Relaxed crystal structures

La2YRhO6 (P4/mcc), relaxed in r2SCAN:
{"group": "P4/mcc", "cell": {"a": 5.728, "c": 8.366}, "sites": [["La", "4f", 0, 0.5, 0.25], ["Y", "2b", 0, 0, 0], ["Rh", "2d", 0.5, 0.5, 0], ["O", "2a", 0, 0, 0.25], ["O", "2c", 0.5, 0.5, 0.25], ["O", "8m", 0.1845, 0.3374, 0]]}

La2YRhO6 (P21/c), relaxed in r2SCAN:
{"group": "P2_1/n", "cell": {"a": 5.712, "b": 5.904, "c": 8.168, "beta": 91.06}, "sites": [["La", "4e", 0.9836, 0.0536, 0.2509], ["Y", "2c", 0, 0.5, 0], ["Rh", "2b", 0.5, 0, 0], ["O", "4e", 0.1076, 0.4618, 0.2612], ["O", "4e", 0.6886, 0.2902, 0.0563], ["O", "4e", 0.7095, 0.3051, 0.4446]]}

La2YRhO6 (P21/c), relaxed in r2SCAN:
{"group": "P2_1/c", "cell": {"a": 8.347, "b": 5.626, "c": 5.932, "beta": 88.14}, "sites": [["La", "4e", 0.2291, 0.9797, 0.0612], ["Rh", "2c", 0, 0.5, 0], ["Y", "2d", 0.5, 0.5, 0], ["O", "4e", 0.2371, 0.107, 0.4622], ["O", "4e", 0.0481, 0.6959, 0.296], ["O", "4e", 0.424, 0.6854, 0.3115]]}

La2YRhO6 (Pmc21), relaxed in r2SCAN:
{"group": "Pmc2_1", "cell": {"a": 33.245, "b": 5.662, "c": 5.928}, "sites": [["La", "2a", 0, 0.7344, 0.051], ["O", "2a", 0, 0.8565, 0.4502], ["Rh", "4c", 0.0583, 0.2497, -0.015], ["O", "4c", 0.0468, 0.4467, 0.2829], ["O", "4c", 0.0695, 0.0539, 0.6864], ["La", "4c", 0.1161, 0.7635, 0.9193], ["O", "4c", 0.1168, 0.6446, 0.52], ["Rh", "4c", 0.1749, 0.2433, -0.0141], ["O", "4c", 0.1858, 0.4465, 0.2849], ["O", "4c", 0.1624, 0.0531, 0.6889], ["La", "4c", 0.2315, 0.7303, 0.056], ["O", "4c", 0.2345, 0.8586, 0.4575], ["Y", "4c", 0.3005, 0.2561, 0.0071], ["O", "4c", 0.2799, 0.4376, 0.3134], ["O", "4c", 0.3193, 0.0553, 0.7058], ["La", "4c", 0.3663, 0.7758, 0.9566], ["O", "4c", 0.3667, 0.6239, 0.562], ["Y", "4c", 0.4333, 0.2506, 0.0085], ["O", "4c", 0.4532, 0.4436, 0.3106], ["O", "4c", 0.4132, 0.0557, 0.7069], ["La", "2b", 0.5, 0.7268, 0.06], ["O", "2b", 0.5, 0.8742, 0.4551]]}

La2YRhO6 (P21), relaxed in r2SCAN:
{"group": "P2_1", "cell": {"a": 10.086, "b": 5.722, "c": 10.102, "beta": 108.4}, "sites": [["Rh", "2a", 0.1232, 0.0023, 0.1173], ["Rh", "2a", 0.3739, 0, 0.8783], ["Y", "2a", 0.6256, -0.0053, 0.6292], ["Y", "2a", 0.8759, -0.0115, 0.3748], ["La", "2a", 0.7788, 0.9871, 0.024], ["La", "2a", 0.2761, 0.9752, 0.5293], ["La", "2a", 0.0221, 0.5032, 0.2541], ["La", "2a", 0.5301, 0.5127, 0.7994], ["O", "2a", 0.9864, 0.0926, 0.2213], ["O", "2a", 0.4775, 0.1024, 0.7428], ["O", "2a", 0.2198, 0.3628, 0.4685], ["O", "2a", 0.7368, 0.3923, 0.9876], ["O", "2a", 0.9991, 0.7004, 0.0505], ["O", "2a", 0.4869, 0.6864, 0.5636], ["O", "2a", 0.2434, 0.8051, 0.2842], ["O", "2a", 0.7557, 0.787, 0.8118], ["O", "2a", 0.7945, 0.6807, 0.2403], ["O", "2a", 0.2998, 0.7109, 0.7576], ["O", "2a", 0.0621, 0.7836, 0.4815], ["O", "2a", 0.5552, 0.8104, 1.0008]]}

La2YRhO6 (R-3), relaxed in r2SCAN:
{"group": "R-3", "cell": {"a": 5.912, "c": 13.658}, "sites": [["La", "6c", 0, 0, 0.2633], ["Y", "3a", 0, 0, 0], ["Rh", "3b", 0, 0, 0.5], ["O", "18f", 0.0217, 0.4134, 0.251]]}

La2YGaO6 (R-3), relaxed in r2SCAN:
{"group": "R-3", "cell": {"a": 5.834, "c": 13.788}, "sites": [["La", "6c", 0, 0, 0.2598], ["Y", "3a", 0, 0, 0], ["Ga", "3b", 0, 0, 0.5], ["O", "18f", 0.0273, 0.4206, 0.2498]]}

La2YRhO6 (Pmn21), relaxed in r2SCAN:
{"group": "Pmn2_1", "cell": {"a": 8.156, "b": 23.33, "c": 5.805}, "sites": [["Rh", "4b", 0.25, 0.058, 0], ["Rh", "4b", 0.2522, 0.1754, 0.4936], ["Y", "4b", 0.2502, 0.3032, -0.0016], ["Y", "4b", 0.2487, 0.4321, 0.5004], ["La", "2a", 0, 0.0684, 0.5065], ["La", "2a", 0, 0.1817, 0.9972], ["La", "2a", 0.5, 0.0477, 0.4968], ["La", "2a", 0.5, 0.1614, 0.013], ["La", "2a", 0, 0.3081, 0.4998], ["La", "2a", 0, 0.4494, 0.9891], ["La", "2a", 0.5, 0.2818, 0.4864], ["La", "2a", 0.5, 0.4192, 0.0156], ["O", "2a", 0, 0.0573, 0.0916], ["O", "2a", 0, 0.1698, 0.4024], ["O", "2a", 0.5, 0.0582, 0.9086], ["O", "2a", 0.5, 0.1767, 0.5986], ["O", "2a", 0, 0.2844, 0.1176], ["O", "2a", 0, 0.4125, 0.3664], ["O", "2a", 0.5, 0.3147, 0.8713], ["O", "2a", 0.5, 0.4498, 0.6344], ["O", "4b", 0.1999, 0.0123, 0.7033], ["O", "4b", 0.2009, 0.1292, 0.7964], ["O", "4b", 0.3048, 0.1041, 0.2953], ["O", "4b", 0.3065, 0.2232, 0.208], ["O", "4b", 0.205, 0.2481, 0.6864], ["O", "4b", 0.1868, 0.3839, 0.8182], ["O", "4b", 0.3158, 0.351, 0.3147], ["O", "4b", 0.3143, 0.4844, 0.1878]]}

La2YRhO6 (P21/m), relaxed in r2SCAN:
{"group": "P2_1/m", "cell": {"a": 5.949, "b": 8.143, "c": 5.719, "beta": 89.93}, "sites": [["Rh", "2c", 0, 0, 0.5], ["Y", "2b", 0.5, 0, 0], ["La", "2e", 0.0493, 0.25, 0.9743], ["La", "2e", 0.568, 0.25, 0.5082], ["O", "2e", 0.452, 0.25, 0.1173], ["O", "2e", 0.9618, 0.25, 0.3858], ["O", "4f", 0.2897, 0.0529, 0.6877], ["O", "4f", 0.8067, 0.059, 0.7891]]}

La2YRhO6 (Pc), relaxed in r2SCAN:
{"group": "Pc", "cell": {"a": 9.955, "b": 5.936, "c": 9.985, "beta": 110.38}, "sites": [["Rh", "2a", 0.119, 0.75, 0.123], ["Rh", "2a", 0.8813, 0.2584, 0.8778], ["Y", "2a", 0.627, 0.755, 0.6361], ["Y", "2a", 0.3733, 0.2482, 0.3828], ["La", "2a", 0.4903, 0.7945, 0.2511], ["La", "2a", 0.9929, 0.8199, 0.7448], ["La", "2a", 0.2336, 0.3027, 0.0086], ["La", "2a", 0.7822, 0.3113, 0.5211], ["O", "2a", 0.0486, 0.2147, 0.7992], ["O", "2a", 0.5676, 0.1937, 0.3288], ["O", "2a", 0.1861, 0.714, 0.9556], ["O", "2a", 0.7103, 0.7118, 0.4526], ["O", "2a", 0.2385, 0.0352, 0.2006], ["O", "2a", 0.7617, 0.0654, 0.7083], ["O", "2a", 0.2888, 0.556, 0.2486], ["O", "2a", 0.8133, 0.5436, 0.7625], ["O", "2a", 0.433, 0.0522, 0.0219], ["O", "2a", 0.9469, 0.0438, 0.4998], ["O", "2a", 0.4897, 0.5461, 0.0702], ["O", "2a", 1.005, 0.5559, 0.5609]]}

La2YRhO6 (C2/c), relaxed in r2SCAN:
{"group": "C2/c", "cell": {"a": 17.344, "b": 6.118, "c": 5.734, "beta": 93.8}, "sites": [["La", "8f", 0.1812, 0.2389, 0.238], ["Y", "4e", 0, 0.6493, 0.25], ["Rh", "4e", 0, 0.12, 0.25], ["O", "8f", 0.0652, 0.3642, 0.421], ["O", "8f", 0.0679, 0.0991, 0.9605], ["O", "8f", 0.2465, 0.4987, 0.5062]]}

La2YRhO6 (C2/c), relaxed in r2SCAN+rVV10:
{"group": "C2/c", "cell": {"a": 17.291, "b": 6.091, "c": 5.716, "beta": 93.98}, "sites": [["La", "8f", 0.181, 0.2393, 0.2373], ["Y", "4e", 0, 0.6496, 0.25], ["Rh", "4e", 0, 0.1208, 0.25], ["O", "8f", 0.0656, 0.3653, 0.4227], ["O", "8f", 0.0682, 0.0978, 0.9609], ["O", "8f", 0.2465, 0.4989, 0.5061]]}

La2YRhO6 (Pc), relaxed in r2SCAN+rVV10:
{"group": "Pc", "cell": {"a": 9.922, "b": 5.92, "c": 9.948, "beta": 110.38}, "sites": [["Rh", "2a", 0.119, 0.75, 0.123], ["Rh", "2a", 0.8818, 0.2586, 0.8784], ["Y", "2a", 0.6274, 0.7555, 0.6365], ["Y", "2a", 0.3734, 0.2484, 0.3827], ["La", "2a", 0.4909, 0.7945, 0.2518], ["La", "2a", 0.9929, 0.82, 0.745], ["La", "2a", 0.2341, 0.3025, 0.0084], ["La", "2a", 0.7824, 0.3117, 0.5218], ["O", "2a", 0.0484, 0.2157, 0.7988], ["O", "2a", 0.5682, 0.1939, 0.3296], ["O", "2a", 0.1866, 0.7146, 0.9557], ["O", "2a", 0.7115, 0.7133, 0.4539], ["O", "2a", 0.2386, 0.0349, 0.2009], ["O", "2a", 0.761, 0.0663, 0.709], ["O", "2a", 0.2887, 0.5563, 0.2491], ["O", "2a", 0.8134, 0.5442, 0.7637], ["O", "2a", 0.433, 0.0521, 0.022], ["O", "2a", 0.947, 0.0439, 0.4994], ["O", "2a", 0.49, 0.5456, 0.0704], ["O", "2a", 0.0057, 0.5561, 0.5615]]}

La2YRhO6 (P21/c), relaxed in r2SCAN+rVV10:
{"group": "P2_1/c", "cell": {"a": 6.692, "b": 5.569, "c": 14.377, "beta": 99.78}, "sites": [["La", "4e", 0.0938, 0.2486, 0.0714], ["La", "4e", 0.315, 0.7161, 0.7843], ["Y", "4e", 0.4454, 0.7389, 0.0476], ["Rh", "4e", 0.1181, 0.2171, 0.8425], ["O", "4e", 0.0147, 0.0912, 0.2222], ["O", "4e", 0.1487, 0.7321, 0.6042], ["O", "4e", 0.2018, 0.5068, 0.9242], ["O", "4e", 0.2577, 0.0108, 0.9515], ["O", "4e", 0.3978, 0.2, 0.798], ["O", "4e", 0.428, 0.1504, 0.5887]]}
